Relaxed structures from a DFT study of interstitial H in a stack of monoclinic HfO2(010) between TiN(001) electrodes with 7.5 more O per nm²

They can include metastable forms and reference structures, such as a clean host or a free molecule. Learned potentials proposed many of the starting structures, and made any amorphous part.

A periodic cell (HHf56N60O128Ti60), relaxed in r2SCAN:
305
Lattice="10.59 0 0 3.6134 10.0883 0 0.1705 -0.6816 30.7804" pbc="T T T"
Ti 1.585 4.241 0.007
Ti 3.891 5.968 0.031
Ti 12.762 8.482 0.036
Ti 3.302 1.73 0.156
N 10.102 4.839 0.215
N 5.961 5.488 0.239
N 8.288 7.236 0.157
N 9.596 0.367 0.338
N 1.229 2.172 0.321
N 7.581 3.092 0.333
N 3.595 3.857 0.299
N 12.445 6.373 0.268
N 4.272 7.977 0.34
N 10.717 8.886 0.257
N 6.586 9.704 0.348
N 5.312 1.437 0.354
Ti 10.033 4.72 2.126
Ti 8.328 7.224 2.098
Ti 7.702 3.014 2.23
Ti 9.463 0.491 2.288
N 7.402 0.911 2.256
Ti 5.354 1.335 2.331
Ti 1.184 2.175 2.306
N 12.103 4.279 2.28
N 8.028 5.141 2.294
Ti 5.988 5.536 2.278
N 3.911 5.947 2.31
Ti 12.419 6.379 2.31
N 12.753 8.465 2.324
Ti 10.669 8.902 2.253
Ti 6.607 9.682 2.317
N 0.937 0.049 2.368
N 3.274 1.746 2.351
N 9.749 2.61 2.39
N 5.646 3.446 2.388
Ti 3.623 3.862 2.365
N 10.36 6.801 2.382
N 6.306 7.612 2.388
Ti 4.252 8.036 2.363
N 8.648 9.299 2.363
Ti 12.083 4.292 4.436
Ti 0.913 0.069 4.483
N 9.449 0.49 4.459
Ti 7.396 0.908 4.471
N 5.343 1.327 4.482
Ti 3.289 1.747 4.458
N 1.217 2.176 4.456
Ti 9.739 2.624 4.458
N 7.709 3.021 4.484
Ti 5.676 3.438 4.487
N 3.586 3.855 4.464
N 10.065 4.7 4.453
Ti 8.045 5.11 4.483
N 5.983 5.527 4.471
Ti 3.908 5.953 4.469
N 12.422 6.377 4.469
Ti 10.36 6.794 4.457
N 8.341 7.204 4.487
Ti 6.322 7.613 4.503
N 4.23 8.05 4.476
Ti 12.729 8.466 4.452
N 10.696 8.883 4.457
Ti 8.666 9.281 4.482
N 6.598 9.728 4.484
N 0.928 0.07 6.59
Ti 9.439 0.48 6.61
N 3.264 1.768 6.572
Ti 1.208 2.222 6.624
N 9.758 2.605 6.576
N 5.652 3.441 6.615
Ti 3.563 3.87 6.576
N 12.099 4.293 6.552
N 8.046 5.102 6.557
Ti 5.986 5.526 6.632
N 3.904 5.958 6.628
N 10.378 6.762 6.645
Ti 4.193 8.042 6.576
N 12.76 8.457 6.552
N 8.657 9.294 6.551
Ti 6.631 9.729 6.637
N 7.39 0.905 6.686
Ti 5.329 1.327 6.655
Ti 7.736 3.003 6.689
Ti 12.418 6.368 6.662
N 6.303 7.625 6.659
Ti 10.703 8.891 6.714
Ti 10.078 4.679 6.845
Ti 8.372 7.182 6.819
N 9.481 0.378 8.588
N 5.19 1.459 8.6
N 1.229 2.202 8.593
N 3.542 3.932 8.598
N 4.221 8.047 8.643
N 10.828 8.811 8.607
N 6.585 9.73 8.619
N 7.689 3.018 8.686
N 5.958 5.533 8.671
N 12.444 6.413 8.703
N 8.304 7.05 8.723
Ti 0.9 0.084 8.787
N 10.121 4.666 8.787
Ti 5.643 3.426 8.906
Ti 3.924 5.939 8.914
Ti 6.229 7.663 8.941
Ti 7.495 0.847 9.031
Ti 3.156 1.962 9.171
Ti 10.375 6.886 9.304
Ti 12.803 8.388 9.277
Ti 9.704 2.626 9.524
Ti 12.149 4.187 9.488
Ti 8.002 5.095 9.61
Ti 8.33 9.845 9.709
O 6.435 0.349 10.476
O 1.058 0.385 10.524
O 8.648 1.308 10.605
O 2.736 3.051 10.676
O 5.57 3.321 10.677
O 3.739 0.843 10.781
O 10.91 3.1 10.827
O 3.953 5.879 10.818
O 11.329 7.822 10.802
O 6.056 7.943 10.81
O 9.348 6.178 10.868
O 8.634 3.741 10.982
O 11.989 5.309 11.019
O 13.65 8.421 11.012
O 6.918 5.538 11.071
O 8.559 8.593 11.078
Hf 10.287 4.726 12.006
Hf 5.174 4.779 12.019
Hf 4.819 9.123 11.956
Hf 10.275 9.157 12.055
Hf 12.878 6.833 12.167
Hf 7.606 7.073 12.225
Hf 2.999 1.963 12.388
Hf 8.332 2.104 12.411
O 6.822 0.855 13.023
O 1.497 0.768 13.06
O 4.452 3.266 13.272
O 11.384 5.894 13.319
O 6.122 5.986 13.323
O 9.765 3.285 13.429
O 3.501 5.666 13.418
O 3.689 8.203 13.441
O 6.368 8.441 13.371
O 11.688 8.358 13.385
O 1.848 3.231 13.526
O 7.1 3.342 13.489
O 8.763 5.724 13.46
O 9.043 8.267 13.454
O 4.148 0.823 13.649
O 9.407 0.816 13.622
Hf 5.732 1.962 14.435
Hf 11.037 1.928 14.453
Hf 4.944 7.008 14.584
Hf 10.241 6.97 14.568
Hf 3.091 4.188 14.894
Hf 8.392 4.207 14.937
Hf 7.585 9.306 14.893
Hf 12.894 9.253 14.896
O 0.396 0.204 15.574
O 5.706 0.261 15.585
O 4.758 5.29 15.653
O 10.052 5.288 15.704
O 4.315 2.822 15.944
O 11.475 7.875 15.949
O 8.756 7.954 15.946
O 1.666 2.82 16.003
O 9.611 2.799 15.99
O 6.971 2.853 15.979
O 3.507 7.86 16.044
O 6.171 7.908 15.959
O 8.322 0.229 16.338
O 2.127 5.324 16.252
O 7.464 5.347 16.308
O 3.032 0.258 16.353
Hf 5.773 4.246 17.073
Hf 11.072 4.194 17.087
Hf 10.2 9.214 17.08
Hf 4.937 9.258 17.082
Hf 8.34 1.935 17.488
Hf 3.066 1.957 17.49
Hf 7.645 7.03 17.512
Hf 12.833 6.966 17.519
H 9.69 6.938 17.592
O 1.323 0.892 18.162
O 6.623 0.893 18.172
O 5.86 5.954 18.176
O 11.326 5.755 18.379
O 4.501 3.349 18.5
O 9.772 3.334 18.53
O 1.863 3.302 18.618
O 7.139 3.346 18.612
O 3.653 8.377 18.557
O 6.299 8.402 18.6
O 11.598 8.36 18.562
O 8.871 8.612 18.631
O 3.269 5.902 18.898
O 3.934 0.949 19.018
O 9.265 0.878 18.963
O 8.325 5.973 19.107
Hf 10.115 6.968 19.513
Hf 5.695 1.948 19.64
Hf 10.991 1.939 19.645
Hf 4.918 6.995 19.623
Hf 3.114 4.223 20.069
Hf 8.387 4.203 20.11
Hf 12.859 9.237 20.077
Hf 7.555 9.275 20.096
O 0.381 0.218 20.759
O 5.655 0.274 20.811
O 4.837 5.297 20.793
O 10.093 5.279 20.781
O 1.663 2.825 21.13
O 6.957 2.825 21.137
O 6.146 7.868 21.13
O 11.43 7.867 21.08
O 9.611 2.8 21.181
O 4.309 2.851 21.183
O 3.501 7.874 21.218
O 8.79 7.892 21.215
O 8.319 0.222 21.548
O 12.757 5.284 21.512
O 3.004 0.242 21.584
O 7.467 5.256 21.595
Hf 5.75 4.225 22.233
Hf 11.034 4.219 22.193
Hf 10.213 9.243 22.214
Hf 4.919 9.259 22.243
Hf 12.815 6.999 22.647
Hf 8.334 1.926 22.663
Hf 3.043 1.952 22.654
Hf 7.537 7.016 22.659
O 1.316 0.884 23.382
O 6.623 0.864 23.405
O 11.168 5.874 23.435
O 5.869 5.889 23.482
O 4.481 3.346 23.698
O 9.765 3.348 23.671
O 6.321 8.396 23.733
O 8.968 8.399 23.746
O 11.613 8.374 23.745
O 1.814 3.321 23.768
O 7.102 3.303 23.778
O 3.668 8.402 23.78
O 8.562 5.927 24.04
O 9.253 0.889 24.146
O 3.247 5.93 24.053
O 3.968 0.917 24.157
Hf 5.675 1.95 24.842
Hf 10.962 1.958 24.815
Hf 4.904 7.032 24.829
Hf 10.208 7.003 24.8
Hf 3.051 4.224 25.148
Hf 8.325 4.252 25.146
Hf 7.537 9.284 25.285
Hf 12.85 9.259 25.296
O 10.823 0.33 26.05
O 5.55 0.312 26.12
O 9.529 2.952 26.229
O 11.49 7.879 26.244
O 6.138 7.991 26.211
O 1.613 2.789 26.341
O 6.882 2.865 26.342
O 4.294 3.022 26.29
O 9.818 5.491 26.274
O 4.486 5.559 26.303
O 8.822 7.931 26.301
O 12.458 5.246 26.397
O 7.192 5.33 26.403
O 3.536 7.967 26.452
O 8.142 0.28 26.693
O 2.877 0.368 26.667
Hf 10.249 9.113 27.321
Hf 4.982 9.275 27.334
Hf 10.973 4.156 27.501
Hf 5.698 4.391 27.562
Hf 8.301 2.067 27.662
Hf 2.812 6.45 27.709
Hf 8.291 6.494 27.723
Hf 3.163 2.102 27.771
O 10.019 2.626 28.616
O 4.926 2.802 28.714
O 11.662 5.686 28.65
O 6.587 5.915 28.706
O 9.946 7.479 28.745
O 0.627 0.301 28.939
O 1.927 3.28 28.913
O 7.25 3.401 28.919
O 9.231 5.042 28.859
O 4.033 5.345 28.903
O 7.67 8.122 28.9
O 13.003 7.91 29.044
O 5.25 8.182 29.044
O 6.317 -0.175 29.121
O 3.313 0.75 29.199
O 8.525 0.791 29.239
Ti 10.241 1.391 30.016
Ti 10.577 6.126 30.119
Ti 6.425 7.049 30.232
Ti 8.877 8.595 30.208
Ti 5.771 2.832 30.448
Ti 8.198 4.337 30.421
Ti 4.824 9.272 30.549
Ti 7.472 0.29 30.691

A periodic cell (HHf56N60O128Ti60), relaxed in r2SCAN:
305
Lattice="10.59 0 0 3.6134 10.0883 0 0.1705 -0.6816 30.7804" pbc="T T T"
Ti 12.759 8.489 0.05
Ti 1.575 4.245 0.054
Ti 3.895 5.973 0.068
Ti 3.293 1.72 0.174
N 10.095 4.825 0.218
N 8.3 7.234 0.162
N 9.579 0.381 0.342
N 1.224 2.164 0.322
N 7.589 3.091 0.335
N 3.594 3.854 0.302
N 5.956 5.476 0.25
N 12.437 6.378 0.265
N 4.263 7.983 0.344
N 10.71 8.889 0.259
N 5.308 1.425 0.358
N 6.586 9.705 0.352
Ti 10.026 4.72 2.148
Ti 8.323 7.224 2.107
Ti 7.698 3.013 2.244
Ti 9.456 0.496 2.303
N 7.396 0.912 2.259
Ti 5.349 1.334 2.34
Ti 1.179 2.175 2.323
N 12.1 4.279 2.274
N 8.022 5.142 2.299
Ti 5.985 5.538 2.287
N 3.905 5.95 2.309
Ti 12.411 6.378 2.318
N 12.747 8.469 2.327
Ti 10.662 8.904 2.265
Ti 6.602 9.68 2.335
N 0.93 0.049 2.365
N 3.269 1.745 2.352
N 9.742 2.612 2.391
N 5.641 3.443 2.389
Ti 3.617 3.858 2.369
N 10.355 6.801 2.379
N 6.299 7.611 2.386
Ti 4.249 8.041 2.37
N 8.642 9.299 2.364
Ti 12.08 4.291 4.431
Ti 0.905 0.069 4.486
N 9.442 0.491 4.46
Ti 7.389 0.909 4.471
N 5.336 1.327 4.482
Ti 3.283 1.75 4.458
N 1.211 2.177 4.46
Ti 9.734 2.626 4.461
N 7.702 3.024 4.485
Ti 5.668 3.442 4.493
N 3.581 3.854 4.469
N 10.058 4.702 4.454
Ti 8.037 5.111 4.486
N 5.976 5.526 4.472
Ti 3.901 5.953 4.476
N 12.416 6.381 4.473
Ti 10.356 6.795 4.459
N 8.334 7.205 4.494
Ti 6.311 7.614 4.518
N 4.22 8.052 4.476
Ti 12.722 8.467 4.452
N 10.69 8.883 4.46
Ti 8.659 9.28 4.483
N 6.591 9.73 4.484
N 0.92 0.072 6.59
Ti 9.426 0.484 6.605
Ti 5.324 1.322 6.633
N 3.26 1.767 6.583
Ti 1.2 2.225 6.608
N 9.751 2.608 6.583
N 5.645 3.436 6.62
Ti 3.553 3.864 6.578
N 12.093 4.295 6.563
N 8.037 5.106 6.57
Ti 5.982 5.526 6.626
N 3.897 5.956 6.641
N 10.37 6.765 6.649
Ti 4.183 8.05 6.576
N 12.748 8.466 6.559
N 8.649 9.295 6.556
Ti 6.626 9.731 6.618
N 7.383 0.906 6.682
Ti 7.731 3.002 6.677
Ti 12.404 6.371 6.661
N 6.291 7.627 6.672
Ti 10.693 8.895 6.698
Ti 10.069 4.682 6.842
Ti 8.367 7.186 6.787
N 9.469 0.396 8.585
N 5.214 1.427 8.601
N 1.217 2.195 8.591
N 3.543 3.918 8.602
N 4.207 8.053 8.643
N 10.781 8.824 8.617
N 6.581 9.741 8.621
N 7.685 3.016 8.687
N 5.958 5.525 8.681
N 12.435 6.444 8.692
N 8.298 7.099 8.73
Ti 0.897 0.098 8.764
N 10.088 4.671 8.784
Ti 5.631 3.416 8.892
Ti 3.906 5.935 8.86
Ti 6.234 7.659 8.875
Ti 7.461 0.846 9.024
Ti 3.189 1.896 9.158
Ti 12.796 8.406 9.247
Ti 10.364 6.886 9.29
Ti 9.674 2.599 9.48
Ti 12.151 4.097 9.454
Ti 7.988 5.085 9.559
Ti 8.366 9.779 9.628
O 1.05 0.377 10.52
O 6.423 0.358 10.503
O 8.637 1.284 10.606
O 2.733 3.023 10.672
O 5.557 3.285 10.68
O 3.766 0.806 10.762
O 10.889 3.072 10.809
O 3.918 5.874 10.831
O 11.312 7.815 10.815
O 6.064 7.916 10.816
O 9.32 6.178 10.876
O 8.61 3.727 10.982
O 11.966 5.285 10.985
O 13.637 8.404 11.009
O 6.904 5.509 11.069
O 8.546 8.601 11.121
Hf 10.273 4.7 11.95
Hf 4.815 9.092 11.896
Hf 5.167 4.765 11.963
Hf 10.259 9.154 12.035
Hf 12.872 6.778 12.082
Hf 7.589 7.057 12.17
Hf 3.035 1.92 12.339
Hf 8.321 2.108 12.377
O 1.52 0.742 13.029
O 6.826 0.849 13.049
O 4.458 3.249 13.273
O 11.379 5.853 13.305
O 6.111 5.951 13.314
O 9.757 3.279 13.423
O 3.485 5.678 13.437
O 3.688 8.221 13.446
O 11.658 8.334 13.411
O 6.363 8.409 13.402
O 1.867 3.209 13.496
O 7.097 3.335 13.501
O 8.756 5.728 13.488
O 9.034 8.27 13.51
O 9.417 0.797 13.584
O 4.142 0.793 13.692
Hf 11.059 1.889 14.354
Hf 5.734 1.95 14.41
Hf 4.946 6.999 14.524
Hf 10.256 6.951 14.518
Hf 12.9 9.244 14.834
Hf 3.095 4.188 14.853
Hf 8.374 4.219 14.908
Hf 7.615 9.243 14.887
O 0.404 0.206 15.552
O 5.711 0.231 15.592
O 4.736 5.297 15.659
O 10.032 5.295 15.745
O 1.683 2.751 15.956
O 4.32 2.823 15.954
O 6.968 2.83 15.986
O 9.624 2.791 15.972
O 3.5 7.867 16.032
O 6.155 7.899 15.968
O 11.459 7.863 15.979
O 8.808 7.852 16.08
O 8.346 0.223 16.339
O 2.114 5.272 16.292
O 7.404 5.335 16.302
O 3.061 0.231 16.371
Hf 11.066 4.033 16.993
Hf 5.739 4.222 17.042
Hf 4.928 9.289 17.052
Hf 10.225 9.277 17.053
H 10.351 6.212 17.314
Hf 12.858 7.015 17.45
Hf 3.076 1.949 17.472
Hf 8.341 1.941 17.474
Hf 7.484 7.02 17.51
O 10.951 5.97 18.051
O 1.328 0.921 18.153
O 6.632 0.894 18.18
O 5.771 5.944 18.195
O 4.477 3.341 18.51
O 9.773 3.322 18.498
O 3.652 8.391 18.534
O 1.822 3.367 18.583
O 7.131 3.351 18.608
O 11.6 8.326 18.621
O 6.288 8.404 18.61
O 8.943 8.416 18.565
O 3.967 0.911 18.98
O 9.264 0.884 18.966
O 3.074 5.942 18.956
O 8.441 5.957 18.95
Hf 10.985 1.944 19.653
Hf 5.704 1.964 19.655
Hf 4.855 7.012 19.658
Hf 10.116 7.077 19.743
Hf 3.102 4.214 20.083
Hf 8.397 4.226 20.07
Hf 7.56 9.282 20.086
Hf 12.862 9.26 20.093
O 10.155 5.291 20.726
O 0.396 0.222 20.75
O 5.685 0.236 20.77
O 4.812 5.291 20.773
O 1.679 2.83 21.105
O 6.969 2.84 21.125
O 6.136 7.872 21.113
O 11.429 7.887 21.149
O 4.327 2.832 21.176
O 9.618 2.841 21.16
O 3.491 7.882 21.218
O 8.792 7.882 21.2
O 2.183 5.283 21.54
O 7.471 5.296 21.524
O 3.031 0.233 21.563
O 8.333 0.244 21.559
Hf 5.76 4.228 22.234
Hf 11.059 4.217 22.22
Hf 4.927 9.264 22.264
Hf 10.226 9.298 22.286
Hf 3.061 1.95 22.674
Hf 8.353 1.961 22.681
Hf 7.522 7.016 22.689
Hf 12.831 7.001 22.697
O 1.327 0.896 23.367
O 6.627 0.906 23.401
O 11.156 5.895 23.421
O 5.864 5.908 23.453
O 1.823 3.332 23.749
O 4.485 3.358 23.682
O 9.776 3.355 23.66
O 6.322 8.409 23.731
O 8.964 8.404 23.733
O 7.111 3.34 23.761
O 3.673 8.4 23.775
O 11.616 8.393 23.759
O 8.551 5.927 24.03
O 3.978 0.919 24.148
O 9.256 0.897 24.14
O 3.244 5.931 24.07
Hf 10.964 1.969 24.838
Hf 10.199 7.006 24.828
Hf 5.671 1.987 24.881
Hf 4.9 7.034 24.863
Hf 3.046 4.222 25.188
Hf 8.321 4.264 25.191
Hf 7.53 9.305 25.318
Hf 12.847 9.273 25.327
O 10.829 0.337 26.045
O 5.553 0.322 26.112
O 9.539 2.95 26.221
O 11.487 7.885 26.244
O 6.133 8.004 26.212
O 1.625 2.807 26.322
O 6.904 2.881 26.328
O 4.296 2.999 26.277
O 4.499 5.542 26.286
O 9.822 5.492 26.257
O 8.82 7.939 26.299
O 12.465 5.263 26.407
O 7.195 5.354 26.419
O 3.541 7.97 26.453
O 8.14 0.287 26.689
O 2.874 0.38 26.671
Hf 10.249 9.119 27.343
Hf 4.981 9.291 27.371
Hf 10.983 4.163 27.543
Hf 5.701 4.431 27.626
Hf 8.309 2.074 27.69
Hf 3.168 2.118 27.813
Hf 2.811 6.46 27.75
Hf 8.298 6.513 27.763
O 10.026 2.623 28.61
O 4.927 2.813 28.715
O 11.664 5.707 28.655
O 6.601 5.929 28.731
O 9.954 7.493 28.745
O 0.609 0.311 28.949
O 1.921 3.297 28.908
O 7.253 3.408 28.916
O 9.244 5.043 28.855
O 4.053 5.351 28.896
O 7.674 8.141 28.91
O 13.005 7.931 29.046
O 5.245 8.185 29.049
O 6.312 -0.153 29.118
O 3.302 0.749 29.2
O 8.524 0.788 29.235
Ti 10.224 1.412 30.063
Ti 10.578 6.131 30.158
Ti 8.886 8.614 30.234
Ti 6.42 7.097 30.267
Ti 8.198 4.342 30.436
Ti 5.766 2.824 30.476
Ti 4.801 9.299 30.564
Ti 7.478 0.295 30.705

A periodic cell (HHf56N60O128Ti60), relaxed in r2SCAN:
305
Lattice="10.59 0 0 3.6134 10.0883 0 0.1705 -0.6816 30.7804" pbc="T T T"
Ti 1.576 4.242 0.047
Ti 12.756 8.486 0.048
Ti 3.891 5.97 0.061
Ti 3.293 1.72 0.172
N 10.093 4.83 0.219
N 5.954 5.481 0.247
N 8.296 7.231 0.161
N 9.582 0.374 0.342
N 1.223 2.162 0.321
N 7.581 3.092 0.336
N 3.592 3.852 0.301
N 12.434 6.375 0.265
N 4.261 7.979 0.345
N 10.708 8.888 0.259
N 5.306 1.426 0.357
N 6.586 9.699 0.352
Ti 10.024 4.719 2.145
Ti 8.321 7.224 2.108
Ti 7.695 3.013 2.24
Ti 9.454 0.495 2.301
N 7.393 0.911 2.258
Ti 5.347 1.333 2.34
Ti 1.175 2.175 2.319
N 12.097 4.278 2.273
N 8.019 5.142 2.298
Ti 5.982 5.538 2.285
N 3.902 5.949 2.31
Ti 12.407 6.378 2.318
N 12.744 8.467 2.327
Ti 10.659 8.903 2.262
Ti 6.599 9.68 2.332
N 0.928 0.047 2.365
N 3.266 1.745 2.351
N 9.739 2.611 2.39
N 5.638 3.444 2.389
Ti 3.614 3.858 2.369
N 10.353 6.801 2.38
N 6.296 7.61 2.387
Ti 4.248 8.039 2.37
N 8.64 9.298 2.366
Ti 12.077 4.291 4.431
Ti 0.902 0.07 4.486
N 9.44 0.491 4.458
Ti 7.387 0.909 4.475
N 5.332 1.328 4.483
Ti 3.279 1.75 4.457
N 1.207 2.177 4.458
Ti 9.73 2.626 4.461
N 7.698 3.024 4.485
Ti 5.665 3.442 4.492
N 3.577 3.855 4.467
N 10.055 4.702 4.455
Ti 8.034 5.11 4.485
N 5.973 5.526 4.471
Ti 3.898 5.953 4.477
N 12.413 6.38 4.472
Ti 10.351 6.796 4.461
N 8.331 7.205 4.493
Ti 6.31 7.615 4.519
N 4.217 8.053 4.476
Ti 12.72 8.466 4.453
N 10.687 8.883 4.46
Ti 8.655 9.282 4.484
N 6.588 9.73 4.484
N 0.916 0.074 6.592
Ti 9.427 0.484 6.597
Ti 5.317 1.326 6.638
N 3.252 1.772 6.575
Ti 1.196 2.228 6.61
N 9.747 2.609 6.579
N 5.641 3.439 6.619
Ti 3.549 3.866 6.572
N 12.089 4.296 6.561
N 8.033 5.104 6.566
Ti 5.979 5.527 6.624
N 3.894 5.958 6.64
N 10.368 6.764 6.649
Ti 4.183 8.05 6.575
N 12.747 8.464 6.558
N 8.646 9.296 6.556
Ti 6.619 9.735 6.621
N 7.379 0.907 6.69
Ti 7.727 3.004 6.678
Ti 12.402 6.369 6.654
N 6.288 7.629 6.676
Ti 10.69 8.895 6.7
Ti 10.065 4.682 6.833
Ti 8.363 7.186 6.788
N 9.468 0.397 8.584
N 5.177 1.452 8.594
N 1.206 2.211 8.596
N 3.533 3.927 8.601
N 4.204 8.055 8.644
N 10.798 8.815 8.61
N 6.572 9.747 8.621
N 7.683 3.017 8.69
N 5.954 5.529 8.682
N 12.431 6.425 8.7
N 8.295 7.073 8.724
Ti 0.888 0.096 8.766
N 10.087 4.675 8.788
Ti 5.628 3.422 8.893
Ti 3.9 5.938 8.859
Ti 6.226 7.655 8.873
Ti 7.486 0.851 8.998
Ti 3.16 1.939 9.164
Ti 12.793 8.4 9.245
Ti 10.358 6.888 9.283
Ti 9.683 2.615 9.493
Ti 12.138 4.14 9.456
Ti 7.984 5.095 9.557
Ti 8.328 9.828 9.632
O 1.053 0.389 10.522
O 6.418 0.385 10.465
O 8.648 1.284 10.614
O 2.722 3.053 10.681
O 5.553 3.3 10.679
O 3.748 0.831 10.776
O 10.886 3.089 10.828
O 3.914 5.881 10.837
O 11.318 7.821 10.807
O 6.056 7.932 10.822
O 9.318 6.191 10.882
O 8.608 3.738 10.992
O 11.962 5.299 11.008
O 13.639 8.412 11.013
O 6.901 5.522 11.072
O 8.549 8.611 11.083
Hf 4.808 9.111 11.908
Hf 10.264 4.721 11.963
Hf 5.164 4.774 11.97
Hf 10.26 9.188 11.98
Hf 12.881 6.789 12.086
Hf 7.577 7.077 12.158
Hf 2.999 1.942 12.349
Hf 8.324 2.113 12.373
O 1.487 0.768 13.047
O 6.808 0.873 13.018
O 4.443 3.256 13.271
O 11.374 5.873 13.331
O 6.11 5.965 13.32
O 9.741 3.314 13.447
O 3.485 5.685 13.446
O 6.352 8.424 13.405
O 11.649 8.379 13.387
O 1.849 3.231 13.519
O 7.076 3.352 13.484
O 8.762 5.771 13.508
O 3.678 8.232 13.452
O 9.025 8.332 13.466
O 9.404 0.835 13.616
O 4.111 0.811 13.701
Hf 5.716 1.947 14.404
Hf 11.046 1.929 14.402
Hf 10.273 7.076 14.449
Hf 4.932 7.004 14.537
Hf 3.099 4.186 14.867
Hf 8.32 4.214 14.87
Hf 7.599 9.254 14.887
Hf 12.907 9.259 14.854
O 0.393 0.233 15.579
O 5.708 0.226 15.577
O 4.747 5.297 15.67
O 10.008 5.414 15.811
O 11.464 7.906 15.944
O 1.688 2.784 15.995
O 4.327 2.819 15.955
O 6.966 2.839 15.966
O 9.631 2.907 15.996
O 3.493 7.877 16.043
O 6.149 7.9 15.976
O 8.811 7.838 16.05
O 8.347 0.26 16.33
O 7.436 5.345 16.302
O 12.699 5.297 16.26
O 3.055 0.226 16.371
H 9.605 5.934 16.52
Hf 11.134 4.108 17.125
Hf 5.755 4.223 17.054
Hf 4.911 9.282 17.067
Hf 10.234 9.285 17.054
Hf 3.088 1.936 17.477
Hf 8.364 1.962 17.476
Hf 7.475 7.046 17.526
Hf 12.813 6.987 17.485
O 1.337 0.913 18.167
O 6.641 0.909 18.164
O 5.81 5.938 18.211
O 11.1 5.914 18.172
O 4.498 3.335 18.508
O 9.798 3.32 18.538
O 8.944 8.404 18.545
O 1.856 3.345 18.606
O 7.15 3.354 18.599
O 3.649 8.385 18.55
O 6.284 8.411 18.619
O 11.6 8.372 18.589
O 3.16 5.921 18.931
O 8.47 5.93 18.907
O 3.986 0.899 18.977
O 9.269 0.885 18.963
Hf 10.17 7.003 19.641
Hf 10.994 1.926 19.674
Hf 5.716 1.957 19.651
Hf 4.863 7.009 19.661
Hf 3.124 4.218 20.096
Hf 8.407 4.221 20.083
Hf 12.865 9.25 20.087
Hf 7.584 9.268 20.098
O 0.394 0.211 20.763
O 5.696 0.235 20.765
O 4.816 5.293 20.795
O 10.12 5.287 20.774
O 1.686 2.824 21.118
O 6.978 2.835 21.121
O 6.15 7.866 21.119
O 11.444 7.865 21.112
O 4.336 2.827 21.175
O 9.622 2.821 21.171
O 3.504 7.873 21.219
O 8.804 7.876 21.193
O 7.462 5.296 21.514
O 12.765 5.283 21.523
O 3.038 0.228 21.56
O 8.335 0.227 21.554
Hf 5.771 4.221 22.239
Hf 11.057 4.208 22.223
Hf 4.939 9.251 22.267
Hf 10.233 9.261 22.257
Hf 3.067 1.942 22.673
Hf 8.354 1.938 22.68
Hf 7.542 7.013 22.676
Hf 12.837 6.993 22.688
O 1.336 0.884 23.371
O 6.628 0.883 23.392
O 11.177 5.878 23.434
O 5.883 5.894 23.463
O 4.493 3.345 23.683
O 9.782 3.341 23.666
O 6.335 8.398 23.73
O 8.976 8.391 23.732
O 11.625 8.379 23.747
O 1.831 3.32 23.755
O 7.119 3.321 23.76
O 3.683 8.39 23.778
O 8.567 5.912 24.021
O 3.983 0.908 24.15
O 9.264 0.883 24.14
O 3.259 5.917 24.058
Hf 10.972 1.958 24.837
Hf 10.208 6.995 24.822
Hf 5.681 1.967 24.87
Hf 4.913 7.021 24.857
Hf 3.055 4.215 25.183
Hf 8.329 4.254 25.183
Hf 7.54 9.292 25.313
Hf 12.856 9.26 25.323
O 10.836 0.325 26.046
O 5.563 0.31 26.111
O 9.544 2.94 26.223
O 11.495 7.876 26.24
O 6.142 7.992 26.212
O 1.629 2.796 26.327
O 6.906 2.87 26.327
O 4.302 2.991 26.277
O 4.503 5.535 26.287
O 9.826 5.483 26.258
O 8.828 7.929 26.298
O 7.2 5.342 26.414
O 12.47 5.252 26.405
O 3.548 7.96 26.453
O 8.15 0.275 26.693
O 2.884 0.368 26.671
Hf 10.257 9.109 27.341
Hf 4.99 9.279 27.365
Hf 10.986 4.154 27.538
Hf 5.706 4.415 27.614
Hf 8.311 2.066 27.686
Hf 2.812 6.453 27.745
Hf 3.17 2.109 27.807
Hf 8.3 6.504 27.756
O 10.027 2.618 28.613
O 4.927 2.807 28.716
O 11.665 5.698 28.653
O 6.601 5.919 28.724
O 9.954 7.485 28.744
O 0.613 0.299 28.945
O 1.925 3.289 28.909
O 7.255 3.402 28.914
O 9.244 5.038 28.855
O 4.052 5.345 28.897
O 7.673 8.131 28.906
O 13.001 7.924 29.045
O 5.246 8.173 29.048
O 6.31 -0.162 29.117
O 3.302 0.743 29.2
O 8.522 0.786 29.239
Ti 10.232 1.396 30.052
Ti 10.578 6.125 30.154
Ti 8.882 8.606 30.227
Ti 6.421 7.078 30.263
Ti 8.196 4.341 30.432
Ti 5.764 2.824 30.474
Ti 4.807 9.284 30.562
Ti 7.471 0.292 30.704
